Relaxed structures from a DFT study of these cases:
- N in place of one Sc atom 0.2 Å below the Al/Sc-terminated Al3Sc(111) surface
- N in place of one Sc atom 2.6 Å below the Al/Sc-terminated Al3Sc(111) surface
- N in place of one Sc atom 4.9 Å below the Al/Sc-terminated Al3Sc(111) surface

They can include metastable forms, forms that only their symmetry keeps from distorting, and reference structures, such as a clean host or a free molecule. Many lattices were held, and may come from another functional. Learned potentials proposed many of the starting structures, and made any amorphous part.

A slab (54 Al, 1 N and 17 Sc atoms), relaxed in rev-vdW-DF2 with the first 24 atoms held:
72
Lattice="10.0212 0 0 -5.0106 8.6786 0 0 0 25.3" pbc="T T F"
Sc 3.34 0 5.5
Al 8.351 0 5.5
Al 0.835 1.446 5.5
Al 5.846 1.446 5.5
Sc -1.67 2.893 5.5
Al 3.34 2.893 5.5
Al 0.835 4.339 5.5
Al 5.846 4.339 5.5
Al -1.67 5.786 5.5
Sc 3.34 5.786 5.5
Al -4.176 7.232 5.5
Al 0.835 7.232 5.5
Al 1.67 0 7.862
Sc 6.681 0 7.862
Al -0.835 1.446 7.862
Al 4.176 1.446 7.862
Sc 1.67 2.893 7.862
Al 6.681 2.893 7.862
Al -0.835 4.339 7.862
Al 4.175 4.339 7.862
Sc -3.34 5.786 7.862
Al 1.67 5.786 7.862
Al -0.835 7.232 7.862
Al 4.175 7.232 7.862
Sc 0 0.007 10.232
Al 5.022 0.001 10.238
Al 7.516 1.447 10.245
Al 2.5 1.457 10.238
Al 0.003 2.895 10.245
Sc 5.011 2.894 10.249
Al -2.5 4.338 10.244
Al 2.506 4.34 10.245
Sc 0.006 5.789 10.232
Al 5.006 5.789 10.244
Al -2.504 7.235 10.228
Al 2.506 7.237 10.245
Al 8.348 0.014 12.609
Al 0.836 1.449 12.604
Al 5.829 1.445 12.609
Al 3.346 2.879 12.609
Al 0.848 4.345 12.609
Al 5.835 4.322 12.629
Al -1.657 5.785 12.57
Al 0.835 7.235 12.603
Al 5.837 7.243 12.57
Sc -1.674 8.673 12.603
Sc 8.34 2.902 12.658
Sc 3.353 5.782 12.658
Sc 6.683 0.007 14.945
Sc 1.673 2.9 14.945
Sc -3.308 5.844 14.88
Al 1.701 0.024 14.991
Al -0.84 1.474 15.031
Al -0.833 4.318 15
Al 1.694 5.796 15.03
Al 4.154 7.225 15.001
Al -0.832 7.273 14.991
Al 4.172 1.443 15.073
Al 6.604 2.875 15.152
Al 4.196 4.265 15.152
N 5.851 4.35 16.264
Sc -0.06 5.767 17.286
Sc 5.022 8.619 17.286
Al 2.529 1.384 17.371
Al 7.622 1.442 17.449
Al 7.494 4.268 17.368
Al 2.445 4.433 17.447
Al 4.958 5.733 17.367
Al -0.068 8.67 17.372
Al 0.062 2.838 17.528
Al -2.501 7.242 17.495
Al 2.424 7.26 17.529

A slab (54 Al, 1 N and 17 Sc atoms), relaxed in rev-vdW-DF2 with the first 24 atoms held:
72
Lattice="10.0212 0 0 -5.0106 8.6786 0 0 0 25.3" pbc="T T F"
Sc 3.34 0 5.5
Al 8.351 0 5.5
Al 0.835 1.446 5.5
Al 5.846 1.446 5.5
Sc -1.67 2.893 5.5
Al 3.34 2.893 5.5
Al 0.835 4.339 5.5
Al 5.846 4.339 5.5
Al -1.67 5.786 5.5
Sc 3.34 5.786 5.5
Al -4.176 7.232 5.5
Al 0.835 7.232 5.5
Al 1.67 0 7.862
Sc 6.681 0 7.862
Al -0.835 1.446 7.862
Al 4.176 1.446 7.862
Sc 1.67 2.893 7.862
Al 6.681 2.893 7.862
Al -0.835 4.339 7.862
Al 4.175 4.339 7.862
Sc -3.34 5.786 7.862
Al 1.67 5.786 7.862
Al -0.835 7.232 7.862
Al 4.175 7.232 7.862
Sc 0.008 0.01 10.244
Al 5.016 0.005 10.247
Al 2.51 1.455 10.25
Al 7.516 1.451 10.232
Al 0.013 2.9 10.235
Sc 5.014 2.898 10.245
Al 2.51 4.345 10.239
Al -2.507 4.35 10.231
Sc 0.001 5.792 10.24
Al 5.02 5.788 10.24
Al -2.499 7.241 10.241
Al 2.504 7.242 10.235
Al 8.353 0.007 12.577
Al 0.846 1.446 12.616
Al 5.856 1.453 12.603
Sc -1.665 2.904 12.602
Al 3.334 2.907 12.616
Al 0.84 4.347 12.595
Al 5.841 4.335 12.625
Al -1.675 5.796 12.596
Sc 3.344 5.801 12.627
Al -4.16 7.23 12.594
Al 0.821 7.228 12.614
Sc 3.356 0.026 12.665
Sc -3.323 5.804 14.934
Sc 1.697 8.656 14.888
Al 1.688 0.005 15.022
Al 9.166 1.459 14.983
Sc 1.63 2.919 14.955
Al 6.704 2.874 15.021
Al -0.831 4.333 14.987
Al 1.704 5.777 15.034
Al 4.179 7.218 14.978
Al -0.832 7.261 15.039
Al 4.155 4.331 15.062
Al 4.203 1.531 15.293
Al 7.569 1.429 17.345
Sc 0.027 5.724 17.322
Sc 4.978 8.585 17.281
N 4.148 1.538 17.375
Al -0.109 2.812 17.391
Al -2.415 4.298 17.433
Al 2.301 1.282 17.516
Al 5.197 3.098 17.48
Al 4.916 5.741 17.464
Al 2.461 7.27 17.476
Al 0.008 8.516 17.482
Al -2.54 7.124 17.581

A slab (54 Al, 1 N and 17 Sc atoms), relaxed in rev-vdW-DF2 with the first 24 atoms held:
72
Lattice="10.0212 0 0 -5.0106 8.6786 0 0 0 25.3" pbc="T T F"
Sc 3.34 0 5.5
Al 8.351 0 5.5
Al 0.835 1.446 5.5
Al 5.846 1.446 5.5
Sc -1.67 2.893 5.5
Al 3.34 2.893 5.5
Al 0.835 4.339 5.5
Al 5.846 4.339 5.5
Al -1.67 5.786 5.5
Sc 3.34 5.786 5.5
Al -4.176 7.232 5.5
Al 0.835 7.232 5.5
Al 1.67 0 7.862
Sc 6.681 0 7.862
Al -0.835 1.446 7.862
Al 4.176 1.446 7.862
Sc 1.67 2.893 7.862
Al 6.681 2.893 7.862
Al -0.835 4.339 7.862
Al 4.175 4.339 7.862
Sc -3.34 5.786 7.862
Al 1.67 5.786 7.862
Al -0.835 7.232 7.862
Al 4.175 7.232 7.862
Al 5.029 0.005 10.222
Al 7.515 1.448 10.234
Al 2.501 1.465 10.222
Al -0.006 2.903 10.245
Sc 5.006 2.886 10.225
Al 2.507 4.339 10.234
Al 7.495 4.344 10.246
Al 5.025 5.77 10.245
Al -2.51 7.225 10.241
Al 2.517 7.232 10.245
Sc -0.012 5.794 10.265
Sc -4.998 8.672 10.265
Sc 3.374 0.058 12.579
Al 0.823 1.425 12.613
Al 5.856 1.47 12.601
Al 3.355 2.913 12.601
Sc 8.357 2.874 12.609
Al 0.825 4.329 12.627
Al 5.835 4.32 12.643
Sc 3.321 5.782 12.609
Al 0.822 7.211 12.613
Al 3.336 8.665 12.627
Al -1.747 5.746 12.714
Al 5.85 7.146 12.714
N -2.546 7.163 13.83
Sc 1.669 2.815 14.926
Sc 1.603 8.638 14.926
Al 4.144 1.393 15.011
Al 9.119 1.44 14.997
Al 6.67 2.939 14.982
Al -0.879 4.282 15.015
Al 4.221 4.353 14.982
Al 1.698 5.724 14.997
Al -0.956 7.132 15.014
Al 4.147 7.166 15.015
Al -3.366 8.524 15.014
Sc 4.979 2.838 17.294
Sc 0.002 5.727 17.277
Sc 4.959 8.651 17.277
Al -0.039 2.837 17.439
Al 7.48 4.326 17.382
Al 5.017 5.748 17.381
Al 2.476 7.171 17.439
Al 2.478 1.37 17.454
Al 7.484 1.432 17.468
Al 2.509 4.305 17.467
Al -2.532 7.186 17.487
Al -0.052 8.617 17.454

A slab (54 Al, 1 N and 17 Sc atoms), relaxed in rev-vdW-DF2 with the first 24 atoms held:
72
Lattice="10.0212 0 0 -5.0106 8.6786 0 0 0 25.3" pbc="T T F"
Sc 3.34 0 5.5
Al 8.351 0 5.5
Al 0.835 1.446 5.5
Al 5.846 1.446 5.5
Sc -1.67 2.893 5.5
Al 3.34 2.893 5.5
Al 0.835 4.339 5.5
Al 5.846 4.339 5.5
Al -1.67 5.786 5.5
Sc 3.34 5.786 5.5
Al -4.176 7.232 5.5
Al 0.835 7.232 5.5
Al 1.67 0 7.862
Sc 6.681 0 7.862
Al -0.835 1.446 7.862
Al 4.176 1.446 7.862
Sc 1.67 2.893 7.862
Al 6.681 2.893 7.862
Al -0.835 4.339 7.862
Al 4.175 4.339 7.862
Sc -3.34 5.786 7.862
Al 1.67 5.786 7.862
Al -0.835 7.232 7.862
Al 4.175 7.232 7.862
Sc -0.002 0.004 10.239
Al 7.51 1.448 10.238
Al 2.498 1.451 10.237
Al 0.008 2.895 10.239
Sc 5.009 2.889 10.226
Al -2.5 4.34 10.243
Al 2.509 4.335 10.238
Sc 0.005 5.786 10.24
Al 5.009 5.79 10.243
Al -2.507 7.228 10.247
Al 2.503 7.24 10.239
Al 0.008 8.675 10.237
Sc 3.348 0.013 12.6
Al 8.347 0.009 12.618
Al 0.839 1.437 12.625
Al 5.833 1.463 12.601
Sc -1.655 2.887 12.616
Al 3.362 2.89 12.601
Al 0.845 4.34 12.617
Al 5.865 4.373 12.623
Sc 3.328 5.796 12.616
Al 0.825 7.231 12.626
Al -1.713 5.777 12.665
Al 5.86 7.19 12.664
Al 6.695 2.981 14.942
Al 4.246 4.394 14.942
Sc 6.657 0.042 14.965
Al 4.141 1.384 14.997
Al -0.855 1.522 15.044
Sc 1.72 2.893 14.964
Al -0.817 4.35 14.972
Al 1.746 5.804 15.043
Al -0.909 7.195 14.996
Al 4.176 7.253 14.972
Al -3.334 8.594 14.996
N 5.846 4.337 16.125
Al -2.498 4.362 17.234
Al 5.031 5.803 17.23
Sc 4.961 2.804 17.312
Sc 0.006 5.745 17.283
Sc 4.975 8.663 17.283
Al 2.459 1.334 17.444
Al -2.525 7.194 17.426
Al -0.072 8.582 17.445
Al 7.561 1.506 17.54
Al 0.05 2.844 17.499
Al 2.537 4.407 17.54
Al 2.441 7.249 17.498

A slab (54 Al, 1 N and 17 Sc atoms), relaxed in rev-vdW-DF2 with the first 24 atoms held:
72
Lattice="10.0212 0 0 -5.0106 8.6786 0 0 0 25.3" pbc="T T F"
Sc 3.34 0 5.5
Al 8.351 0 5.5
Al 0.835 1.446 5.5
Al 5.846 1.446 5.5
Sc -1.67 2.893 5.5
Al 3.34 2.893 5.5
Al 0.835 4.339 5.5
Al 5.846 4.339 5.5
Al -1.67 5.786 5.5
Sc 3.34 5.786 5.5
Al -4.176 7.232 5.5
Al 0.835 7.232 5.5
Al 1.67 0 7.862
Sc 6.681 0 7.862
Al -0.835 1.446 7.862
Al 4.176 1.446 7.862
Sc 1.67 2.893 7.862
Al 6.681 2.893 7.862
Al -0.835 4.339 7.862
Al 4.175 4.339 7.862
Sc -3.34 5.786 7.862
Al 1.67 5.786 7.862
Al -0.835 7.232 7.862
Al 4.175 7.232 7.862
Sc 0.003 0.004 10.235
Al 5.015 0 10.239
Al 2.504 1.449 10.239
Al 7.51 1.449 10.235
Al 0.007 2.897 10.236
Sc 5.011 2.893 10.239
Al -2.507 4.345 10.248
Al 2.511 4.335 10.235
Sc 0.002 5.79 10.234
Al 5.017 5.787 10.248
Al -2.506 7.23 10.247
Al 2.506 7.24 10.236
Sc 3.349 0.015 12.609
Al 0.833 1.441 12.606
Al 5.848 1.455 12.611
Sc -1.662 2.882 12.606
Al 3.347 2.898 12.61
Al 0.827 4.342 12.607
Sc 3.328 5.787 12.606
Al 0.832 7.227 12.606
Al 3.347 8.672 12.607
Al 5.869 4.377 12.669
Al -1.719 5.784 12.654
Al 5.869 7.188 12.655
Sc 1.667 2.889 14.943
Sc 1.669 8.673 14.944
Al 4.124 1.356 15.027
Al 9.141 1.513 15.016
Al 6.661 2.944 14.978
Al 4.232 4.347 14.978
Al -0.885 4.378 14.986
Al 1.752 5.78 15.015
Al -0.874 7.18 14.978
Al 4.235 7.207 14.987
Al -3.366 8.618 14.978
Sc 9.966 0.066 17.283
Sc 4.958 2.8 17.3
Al 7.557 4.246 17.288
Sc 0.086 5.77 17.282
Al 4.914 5.774 17.289
Al -2.46 7.309 17.281
Al 2.474 1.433 17.498
Al 7.491 1.446 17.524
Al -0.004 2.904 17.48
Al 2.52 4.316 17.523
Al 2.519 7.232 17.481
Al 0.007 8.645 17.498
N 6.681 5.781 17.897

A slab (54 Al, 1 N and 17 Sc atoms), relaxed in rev-vdW-DF2 with the first 24 atoms held:
72
Lattice="10.0212 0 0 -5.0106 8.6786 0 0 0 25.3" pbc="T T F"
Sc 3.34 0 5.5
Al 8.351 0 5.5
Al 0.835 1.446 5.5
Al 5.846 1.446 5.5
Sc -1.67 2.893 5.5
Al 3.34 2.893 5.5
Al 0.835 4.339 5.5
Al 5.846 4.339 5.5
Al -1.67 5.786 5.5
Sc 3.34 5.786 5.5
Al -4.176 7.232 5.5
Al 0.835 7.232 5.5
Al 1.67 0 7.862
Sc 6.681 0 7.862
Al -0.835 1.446 7.862
Al 4.176 1.446 7.862
Sc 1.67 2.893 7.862
Al 6.681 2.893 7.862
Al -0.835 4.339 7.862
Al 4.175 4.339 7.862
Sc -3.34 5.786 7.862
Al 1.67 5.786 7.862
Al -0.835 7.232 7.862
Al 4.175 7.232 7.862
Al 4.977 0.004 10.24
Sc 10.008 0.001 10.237
Al 7.503 1.434 10.231
Al 0.007 2.877 10.244
Sc 5.011 2.912 10.234
Al 2.502 4.347 10.245
Al 7.51 4.334 10.242
Sc -0.004 5.776 10.239
Al 5.018 5.802 10.248
Al 2.488 7.253 10.237
Al 2.532 1.41 10.294
Al -2.481 7.275 10.294
Al 8.363 0.002 12.608
Al 0.907 1.403 12.604
Al 5.738 1.398 12.582
Al 3.313 2.878 12.578
Sc 8.326 2.859 12.607
Al 0.808 4.343 12.61
Al 5.818 4.338 12.612
Al -1.698 5.8 12.578
Sc 3.313 5.827 12.613
Al -4.103 7.273 12.604
Al 0.717 7.285 12.591
N 4.973 0.013 13.787
Al 4.109 1.408 14.898
Sc 1.675 2.912 14.919
Sc 6.688 5.766 14.919
Al -0.9 7.287 14.9
Al -0.806 1.475 15.01
Al 6.723 2.898 14.988
Al -0.842 4.3 14.965
Al 4.167 4.373 14.96
Al 1.713 5.779 14.983
Al 4.208 7.2 15.018
Al -3.347 8.673 14.968
Sc 1.741 8.669 15.025
Sc 5.024 2.872 17.216
Sc 0.018 5.809 17.215
Sc 10.006 0.004 17.315
Al 2.527 1.428 17.428
Al -2.478 4.327 17.43
Al 4.994 0.001 17.519
Al -0.003 2.892 17.469
Al 2.536 4.349 17.458
Al 5.009 5.791 17.478
Al 2.533 7.192 17.545
Al -2.482 7.256 17.457
Al 7.534 1.481 17.565

A slab (54 Al, 1 N and 17 Sc atoms), relaxed in rev-vdW-DF2 with the first 24 atoms held:
72
Lattice="10.0212 0 0 -5.0106 8.6786 0 0 0 25.3" pbc="T T F"
Sc 3.34 0 5.5
Al 8.351 0 5.5
Al 0.835 1.446 5.5
Al 5.846 1.446 5.5
Sc -1.67 2.893 5.5
Al 3.34 2.893 5.5
Al 0.835 4.339 5.5
Al 5.846 4.339 5.5
Al -1.67 5.786 5.5
Sc 3.34 5.786 5.5
Al -4.176 7.232 5.5
Al 0.835 7.232 5.5
Al 1.67 0 7.862
Sc 6.681 0 7.862
Al -0.835 1.446 7.862
Al 4.176 1.446 7.862
Sc 1.67 2.893 7.862
Al 6.681 2.893 7.862
Al -0.835 4.339 7.862
Al 4.175 4.339 7.862
Sc -3.34 5.786 7.862
Al 1.67 5.786 7.862
Al -0.835 7.232 7.862
Al 4.175 7.232 7.862
Al 7.51 1.425 10.234
Sc 5.047 2.956 10.214
Al 2.489 4.323 10.234
Al -2.487 4.366 10.24
Sc 0.005 5.774 10.231
Al 5.024 5.815 10.24
Sc 4.998 8.677 10.231
Al 2.512 1.376 10.319
Al -0.012 2.885 10.256
Al -2.509 7.227 10.266
Al 2.504 7.218 10.256
Al -0.065 8.65 10.32
N 4.138 1.382 11.452
Al 5.731 1.343 12.628
Al 0.817 1.407 12.611
Al 3.307 2.742 12.628
Sc 8.285 2.868 12.595
Al 0.8 4.309 12.578
Al 5.84 4.331 12.612
Sc 3.351 5.717 12.595
Al -1.68 5.849 12.591
Al 0.81 7.197 12.611
Al -4.116 7.256 12.591
Al 3.331 8.634 12.578
Sc 1.633 2.875 14.923
Sc 6.662 5.754 14.941
Al -0.874 7.267 14.918
Sc 1.672 8.639 14.923
Al -3.293 8.663 14.918
Al 4.138 1.382 15.014
Al 9.14 1.442 14.977
Al 6.669 2.865 15.01
Al -0.878 4.294 14.984
Al 4.156 4.316 15.01
Al 1.688 5.744 14.978
Al 4.156 7.173 14.984
Sc 5.002 2.88 17.319
Sc -0.011 5.76 17.257
Sc 4.992 8.657 17.258
Al -2.502 7.241 17.446
Al 2.495 1.413 17.452
Al 7.509 1.439 17.505
Al -0.044 2.871 17.468
Al 2.5 4.331 17.505
Al 7.524 4.307 17.468
Al 4.977 5.778 17.469
Al 2.507 7.185 17.47
Al -0.025 8.654 17.452
